Relaxed structures from a DFT study of an O vacancy near the interface of Hf0.5Zr0.5O2/SiO2 on Si(001)

They can include metastable forms and reference structures, such as a clean host or a free molecule. Learned potentials proposed many of the starting structures, and made any amorphous part.

A periodic cell (H8Hf34O259Si244Zr32), relaxed in HSE06:
577
Lattice="10.8885 10.8885 0 -10.8885 10.8885 0 1.0861 -0.355 38.0228" pbc="T T T"
O -2.566 8.105 0.219
O -8.022 13.609 0.164
O 2.854 13.606 0.159
O -2.555 19.001 0.219
Si -1.43 9.264 0.271
Si -6.846 14.734 0.292
Si 4.035 14.727 0.284
Si -1.411 20.152 0.269
Si 1.606 1.725 0.429
Si 2.008 7.061 0.363
Si -6.774 9.389 0.444
Si 4.116 9.388 0.434
Si 1.601 12.602 0.427
Si 2.02 17.938 0.383
Si -3.69 6.973 0.516
Si -3.669 17.858 0.505
Si -1.697 3.577 0.636
Si -3.375 12.682 0.59
Si 7.527 12.687 0.586
Si -1.701 14.457 0.63
Si 0.249 8.151 1.548
Si -8.052 10.941 1.635
Si 2.837 10.936 1.633
Si 0.256 19.032 1.554
Si 3.029 5.464 1.708
Si -2.404 10.9 1.727
Si 8.494 10.901 1.722
Si -5.209 13.668 1.671
Si 5.679 13.663 1.66
Si 3.037 16.341 1.721
Si -2.574 5.386 1.813
Si -5.25 8.194 1.769
Si 5.645 8.188 1.751
Si -2.566 16.271 1.813
Si 0.114 2.759 1.867
Si 0.11 13.642 1.863
Si -1.095 6.796 3.001
Si -9.353 9.531 3.008
Si 1.532 9.532 3.006
Si -6.61 12.267 2.99
Si 4.28 12.264 2.985
Si -1.09 17.681 3.004
Si 1.57 4.161 3.07
Si -6.543 6.793 3.137
Si 4.345 6.798 3.124
Si -3.85 9.571 3.063
Si 7.043 9.569 3.051
Si 1.568 15.041 3.073
Si -1.096 1.289 3.2
Si -3.961 4.103 3.163
Si -1.099 12.176 3.201
Si -3.957 14.995 3.167
Si -2.534 2.705 4.44
Si 0.22 5.489 4.443
Si -7.972 8.186 4.394
Si -2.476 8.164 4.379
Si 2.917 8.187 4.388
Si -5.254 10.916 4.396
Si 5.638 10.913 4.388
Si -7.954 13.631 4.384
Si -2.534 13.594 4.443
Si 2.936 13.625 4.383
Si 0.222 16.373 4.446
Si -2.476 19.051 4.375
Si -5.24 5.462 4.544
Si -10.625 10.833 4.503
Si 0.262 10.834 4.503
Si -5.243 16.355 4.539
Si -1.151 4.091 5.774
Si 4.257 4.082 5.809
Si -3.826 6.833 5.809
Si 1.573 6.844 5.784
Si -6.599 9.541 5.767
Si -1.147 9.496 5.803
Si 4.29 9.542 5.763
Si -9.277 12.261 5.791
Si -3.902 12.253 5.788
Si 1.612 12.259 5.792
Si 6.987 12.25 5.784
Si -1.15 14.978 5.777
Si 4.256 14.967 5.81
Si -3.827 17.723 5.806
Si 1.573 17.731 5.787
Si -1.147 20.384 5.801
Si 0.217 2.728 7.134
Si 2.914 5.472 7.14
Si -5.222 8.19 7.142
Si 5.666 8.191 7.14
Si -2.521 10.885 7.12
Si 8.368 10.885 7.118
Si -5.247 13.619 7.146
Si 0.218 13.616 7.136
Si 5.642 13.615 7.145
Si 2.915 16.359 7.141
Si -2.49 5.447 7.168
Si 0.212 8.157 7.171
Si -7.932 10.906 7.164
Si 2.957 10.905 7.163
Si -2.492 16.337 7.166
Si 0.211 19.045 7.171
Si -1.168 1.362 8.477
Si -3.884 4.081 8.501
Si 1.564 4.115 8.493
Si -6.589 6.809 8.494
Si -1.14 6.806 8.541
Si 4.299 6.811 8.494
Si -9.314 9.53 8.502
Si -3.857 9.547 8.507
Si 1.576 9.529 8.502
Si 7.03 9.547 8.505
Si -6.571 12.268 8.529
Si -1.168 12.251 8.479
Si 4.318 12.266 8.528
Si -3.885 14.972 8.502
Si 1.564 15.003 8.495
Si -1.142 17.695 8.541
Si 2.956 2.785 9.842
Si 0.173 10.869 9.832
Si 11.061 10.869 9.831
Si 2.956 13.673 9.842
Si -5.236 5.446 9.865
Si 0.214 5.442 9.891
Si 5.651 5.447 9.865
Si -7.933 8.182 9.861
Si -2.518 8.177 9.883
Si 2.957 8.182 9.863
Si 8.369 8.178 9.883
Si -5.191 10.913 9.874
Si 5.698 10.912 9.875
Si -2.536 13.597 9.859
Si 8.353 13.596 9.858
Si 0.213 16.33 9.89
Si 1.564 1.38 11.077
Si 1.564 12.268 11.077
Si -1.2 4.085 11.201
Si -3.898 6.816 11.223
Si 1.589 6.822 11.222
Si 6.99 6.818 11.224
Si -6.53 9.535 11.202
Si 4.359 9.535 11.203
Si -1.2 14.974 11.202
Si 1.589 17.711 11.221
Si 4.319 4.107 11.275
Si -1.179 9.54 11.268
Si 9.709 9.54 11.267
Si -3.858 12.249 11.291
Si 7.03 12.248 11.291
Si 4.319 14.995 11.275
Si 0.176 2.654 12.438
Si -7.919 10.974 12.405
Si 2.97 10.974 12.406
Si 0.176 13.543 12.438
Si -2.549 5.463 12.577
Si 2.969 5.519 12.611
Si -5.204 8.181 12.637
Si 0.223 8.175 12.581
Si 5.684 8.182 12.639
Si -2.55 16.353 12.578
Si 2.969 16.408 12.61
Si 0.223 19.063 12.581
Si -2.554 10.852 12.701
Si 8.334 10.851 12.702
Si -5.209 13.621 12.662
Si 5.68 13.621 12.662
Si 1.534 4.045 13.71
Si -9.219 9.607 13.747
Si 1.669 9.607 13.748
Si 1.534 14.934 13.709
Si -1.157 6.818 13.931
Si -6.608 12.205 13.93
Si -1.101 12.214 13.933
Si 4.28 12.206 13.931
Si 9.787 12.213 13.933
Si -1.157 17.708 13.932
Si -3.876 15.016 14.031
Si 7.014 15.014 14.03
Si -6.634 6.926 14.054
Si 4.254 6.926 14.056
Si -3.881 9.481 14.153
Si 7.007 9.481 14.155
Si 2.624 2.522 15.071
Si 0.045 5.181 15.066
Si 2.624 13.412 15.071
Si 0.046 16.071 15.066
Si 0.565 0.188 15.166
Si -2.163 2.97 15.194
Si -7.607 8.783 15.223
Si 3.282 8.784 15.224
Si -5.787 10.406 15.231
Si 5.101 10.407 15.232
Si 0.564 11.077 15.167
Si -2.164 13.86 15.192
Si -5.032 5.772 15.321
Si 5.855 5.774 15.325
Si -2.643 7.848 15.47
Si 8.245 7.849 15.472
O 1.565 1.399 15.601
O 1.565 12.289 15.601
O -1.047 4.086 15.668
O -1.047 14.976 15.667
O -3.822 6.768 15.771
O 7.067 6.769 15.773
H 0.83 5.806 16.153
H 0.83 16.695 16.154
O 3.047 3.328 16.416
O 3.046 14.219 16.415
O -2.717 13.098 16.527
O 8.172 13.095 16.529
O 0.327 10.261 16.571
H -5.506 10.834 16.631
H 5.382 10.835 16.632
O 0.327 21.148 16.57
O 5.124 5.417 16.736
O 2.504 8.671 16.695
O 5.125 16.3 16.731
O 2.503 19.558 16.694
O -1.971 8.107 16.954
O -1.973 18.996 16.958
Si 1.299 9.38 17.544
Si 1.298 20.267 17.544
O -4.41 14.458 17.917
O 6.475 14.452 17.918
Si 2.583 3.396 17.963
O -0.844 5.941 18
Si -3.026 13.629 18.023
Si 7.862 13.626 18.025
Si 2.584 14.285 17.962
O -0.846 16.83 18.001
O 1.068 4.006 18.085
Si 5.312 4.662 18.142
O 1.068 14.894 18.087
Si 5.313 15.548 18.138
Si -1.092 7.529 18.201
O 0.346 8.267 18.226
Si -1.093 18.418 18.204
O 0.345 19.155 18.227
O -1.666 3.506 18.501
O -1.665 14.393 18.501
O 3.824 4.218 18.637
Si -0.386 4.521 18.649
O -8.239 12.808 18.587
O 2.655 12.808 18.586
O 3.824 15.109 18.635
O -8.913 10.277 18.706
O 1.976 10.278 18.707
Si -0.386 15.41 18.651
O -3.424 12.422 18.993
O 7.468 12.421 19
O -4.958 5.585 19.315
O 5.926 5.584 19.323
Si -8.831 11.663 19.543
Si 2.062 11.665 19.542
O -1.863 7.769 19.635
O -1.863 18.659 19.64
O 0.551 1.261 19.92
O 0.555 12.156 19.914
O -4.242 10.114 19.998
O 6.644 10.116 20.005
O -0.172 4.759 20.224
O -0.173 15.65 20.225
Si -3.367 11.466 20.28
Si 7.521 11.466 20.289
O -1.775 11.163 20.473
O 9.111 11.158 20.484
Si -4.521 5.226 20.834
Si -4.521 16.114 20.841
O -7.962 11.507 20.889
O 2.928 11.508 20.89
Si -0.511 1.04 21.09
O -3.073 4.588 21.118
Si -0.509 11.933 21.081
O -3.072 15.475 21.121
Si -1.685 8.017 21.233
Si -1.685 18.907 21.238
Hf -4.895 8.831 21.325
Hf 5.995 8.83 21.331
O -4.538 6.7 21.526
O 6.354 6.699 21.534
O -5.609 15.081 21.489
O 5.278 15.081 21.478
O -0.51 8.973 21.604
O -0.51 19.861 21.61
O 3.258 5.789 21.727
O -3.823 12.13 21.67
O 7.064 12.13 21.678
O 3.257 16.679 21.718
Zr -1.169 4.491 21.84
Zr -1.168 15.385 21.843
O -0.862 2.43 21.919
O -6.739 8.266 21.942
O 4.151 8.266 21.942
O -0.861 13.322 21.913
O -3.031 8.596 22.04
O 7.859 8.598 22.047
O -1.558 6.617 22.095
O -1.561 17.507 22.1
O 2.852 3.18 22.217
O 1.559 7.721 22.192
O 2.854 14.068 22.212
Si 3.891 15.287 22.244
O 1.557 18.607 22.197
Si 3.891 4.397 22.254
O 0.136 0.301 22.381
Si 3.022 7.216 22.427
O 0.137 11.193 22.371
Si 3.021 18.103 22.425
O -5.46 10.283 22.616
O 5.431 10.281 22.626
Hf -7.759 11.961 22.803
Hf 3.134 11.962 22.804
O 0.388 4.808 23.188
Zr 0.692 9.255 23.151
O 0.391 15.702 23.189
Zr 0.691 20.139 23.16
O -8.304 9.996 23.311
O 2.587 9.999 23.312
Zr -3.309 6.66 23.36
Zr -3.307 17.551 23.372
Hf -4.309 11.773 23.564
Hf 6.582 11.77 23.574
O -6.007 12.84 23.604
O 4.886 12.84 23.613
O 1.583 1.848 23.765
O 1.584 12.738 23.759
O 3.842 4.62 23.91
O -4.426 5.043 23.874
O 3.841 15.513 23.899
O -4.426 15.933 23.884
Hf -0.456 1.576 23.989
O -2.04 4.9 23.971
Hf -0.458 12.469 23.976
O -2.484 12.9 24.039
O 8.406 12.898 24.044
O -2.038 15.79 23.977
O 3.341 7.233 24.096
O -5.011 7.633 24.102
O 5.876 7.633 24.109
O 3.342 18.118 24.095
Hf 1.84 3.854 24.23
Zr -6.449 9.225 24.166
Zr 4.439 9.226 24.173
Hf 1.845 14.743 24.224
O 0.572 7.858 24.708
O 0.577 18.74 24.717
Zr -0.47 6.05 24.776
O -2.174 7.471 24.826
O -0.266 10.664 24.783
O 10.622 10.662 24.798
Zr -0.467 16.935 24.789
O -2.173 18.355 24.842
O -4.657 10.191 24.936
O 6.234 10.188 24.949
Hf 5.037 16.837 25.044
Hf 5.037 5.951 25.055
O -7.185 11.239 25.116
O 3.705 11.241 25.122
Zr -3.386 14.534 25.077
Zr 7.503 14.534 25.075
O 0.111 3.087 25.318
O 0.11 13.981 25.306
O 1.378 5.509 25.494
O 1.382 16.392 25.502
O -4.321 12.605 25.564
O 6.571 12.601 25.574
Zr -6.359 13.11 25.761
Zr 4.536 13.105 25.776
O 2.704 13.92 25.947
O 2.7 3.034 25.956
O -5.312 14.934 26.002
O 5.58 14.934 25.987
Hf 2.139 7.347 26.058
O -7.189 8.794 26.075
O 3.695 8.796 26.078
Hf 2.148 18.228 26.065
O -4.19 6.288 26.384
O 6.697 6.29 26.392
O 3.749 6.081 26.573
O -2.277 9.78 26.57
O 8.617 9.769 26.597
O 3.756 16.951 26.57
O -1.113 6.013 26.651
O -1.104 16.906 26.666
Hf -2.594 7.605 26.831
Hf -0.365 10.462 26.825
Hf 10.529 10.459 26.844
Zr -4.069 10.662 26.808
Zr 6.82 10.652 26.822
O 1.459 0.798 26.922
Hf 8.298 7.595 26.852
O 1.264 9.148 26.918
O 1.456 11.688 26.916
O 1.267 20.027 26.93
O -2.91 3.768 26.976
Zr -7.869 10.494 26.964
Zr 3.017 10.494 26.966
O -2.906 14.657 26.974
O -0.951 1.484 27.129
O -0.957 12.377 27.111
Hf 0.933 2.738 27.228
Hf 0.926 13.625 27.211
O -6.186 11.808 27.392
O 4.709 11.791 27.402
O -4.368 8.826 27.623
O 6.511 8.822 27.639
Zr -4.39 4.944 27.96
Zr -4.396 15.83 27.971
O 1.866 6.898 28.098
O -0.932 7.949 28.069
O 1.899 17.782 28.108
O -0.927 18.823 28.111
O -3.62 12.048 28.232
O -0.505 3.94 28.267
O 7.264 12.045 28.251
O -0.503 14.827 28.265
O 2.244 3.809 28.394
Hf -2.02 13.415 28.448
O 2.247 14.667 28.388
Hf 8.869 13.413 28.455
O 4.922 14.559 28.528
Zr 3.347 5.519 28.566
O -2.863 6.196 28.609
O -5.985 14.583 28.557
Zr 3.349 16.377 28.562
O -2.864 17.076 28.616
Hf -0.933 5.888 28.806
Hf -0.931 16.769 28.827
O -5.691 6.422 28.913
O 5.206 6.425 28.918
O -8.109 9.718 28.937
O 2.754 9.721 28.945
O 10.627 10.348 28.936
O -0.281 10.351 28.919
Zr 0.812 8.539 29.033
Zr 0.828 19.417 29.049
Zr -5.289 12.783 29.272
Zr 5.602 12.783 29.284
O 0.945 1.894 29.437
O 0.907 12.771 29.424
Hf -5.138 8.358 29.451
Hf 5.767 8.354 29.478
O -3.586 14.369 29.483
O 7.312 14.384 29.497
O -5.501 10.482 29.697
O 5.384 10.455 29.725
O -7.156 12.41 29.972
O 3.727 12.39 29.964
O 0.125 6.999 30.185
O 0.192 17.835 30.192
Hf 2.371 3.019 30.286
O -1.635 12.763 30.337
O 9.28 12.79 30.336
Hf 2.353 13.855 30.278
O 2.848 5.196 30.445
O 7.388 8.255 30.449
O 2.911 15.978 30.449
O -3.546 8.235 30.473
Hf -7.299 10.38 30.592
Hf 3.584 10.356 30.597
Zr -0.018 11.39 30.638
Zr 10.907 11.401 30.65
O -1.326 15.552 30.836
O -1.279 4.703 30.854
O -6.477 8.499 30.975
O 4.365 8.455 30.978
O 0.886 9.372 30.954
O 0.941 20.258 30.959
O -4.987 13.328 31.334
O 5.868 13.353 31.337
Zr -2.944 14.128 31.487
Zr 7.966 14.171 31.487
O 1.975 0.857 31.687
O 1.927 11.749 31.673
O 1.07 14.582 31.737
O 1.115 3.7 31.763
Si -3.241 8.432 32.038
Si 7.743 8.433 32.012
O 3.623 3.448 32.057
Si -0.206 4.573 32.051
O 3.513 14.239 32.138
Si -0.289 15.401 32.054
O -3.807 4.956 32.174
Hf 0.16 7.935 32.201
O -3.804 15.805 32.178
Hf 0.305 18.762 32.219
O -1.789 7.846 32.31
O -1.033 10.924 32.334
O 2.421 18.096 32.338
O -1.68 18.77 32.252
O -3.469 9.972 32.436
O 7.508 9.979 32.403
O 9.92 11.012 32.359
Zr 2.685 5.252 32.582
O 0.505 5.933 32.604
Si 4.822 13.428 32.585
Si -6.017 13.487 32.587
Zr 2.546 16.065 32.559
O 3.085 9.777 32.74
O -3.024 12.607 32.74
O 7.887 12.637 32.714
O 0.364 16.715 32.703
O 6.564 7.581 32.818
O -7.656 9.855 32.793
O -4.425 7.606 32.868
O 4.23 11.936 32.923
Hf -6.816 7.968 33.038
Hf 4.064 7.957 33.043
Si -2.477 11.129 33.024
Si 8.453 11.16 33.01
O -6.64 12.041 32.985
O 4.731 16.83 33.047
O 4.782 5.962 33.099
Si 2.703 11.322 33.059
Si -8.136 11.375 33.083
O -1.031 3.723 33.2
Si -4.516 5.945 33.199
Si 6.433 5.955 33.195
O -1.081 14.493 33.176
O 5.425 14.139 33.922
O -5.438 14.194 33.937
O 0.262 8.712 34.017
O 0.325 19.607 34.017
O 1.927 0.804 34.398
O 1.916 11.648 34.394
O 2.389 5.217 34.514
O 2.452 16.112 34.514
O -3.707 5.843 34.609
O -2.601 10.957 34.648
O 8.304 10.984 34.63
O -3.643 16.732 34.599
Si -0.864 3.489 34.846
Si -0.871 14.327 34.832
O 3.321 7.658 34.856
O 3.443 18.523 34.899
O 0.645 2.907 35.21
O 0.647 13.758 35.181
O -1.669 7.484 35.343
O 8.825 13.424 35.319
O -1.591 18.351 35.341
O 3.506 2.537 35.428
O -1.257 4.938 35.44
O -2.065 13.395 35.351
O 3.503 13.374 35.419
O -1.215 15.795 35.399
Si 1.973 1.962 35.543
Si 2.389 6.487 35.511
Si -0.171 8.149 35.458
Si 1.969 12.809 35.535
Si -5.757 13.677 35.464
Si 5.125 13.65 35.462
Si 2.473 17.369 35.533
Si -0.104 19.038 35.453
Si -2.423 6.073 35.591
Si 7.858 12.158 35.644
O -4.662 12.46 35.604
O 6.242 12.458 35.614
Si -2.359 16.949 35.577
Si -3.05 12.138 35.656
O 0.882 6.986 35.828
O 0.972 17.895 35.828
O -0.103 9.232 36.695
O -5.433 14.678 36.712
O 5.435 14.668 36.699
O -0.064 20.116 36.698
O 1.895 1.257 37
O 2.857 5.945 36.971
O 1.885 12.121 36.999
O 2.901 16.802 36.994
O -3.055 6.023 37.084
O 8.207 11.711 37.145
O -2.993 16.891 37.07
O -2.721 11.691 37.161
H -0.134 3.642 37.328
H -5.037 9.606 37.258
H 5.852 9.616 37.253
H -0.137 14.521 37.321
O -6.771 7.904 37.99
O 4.118 7.907 37.973
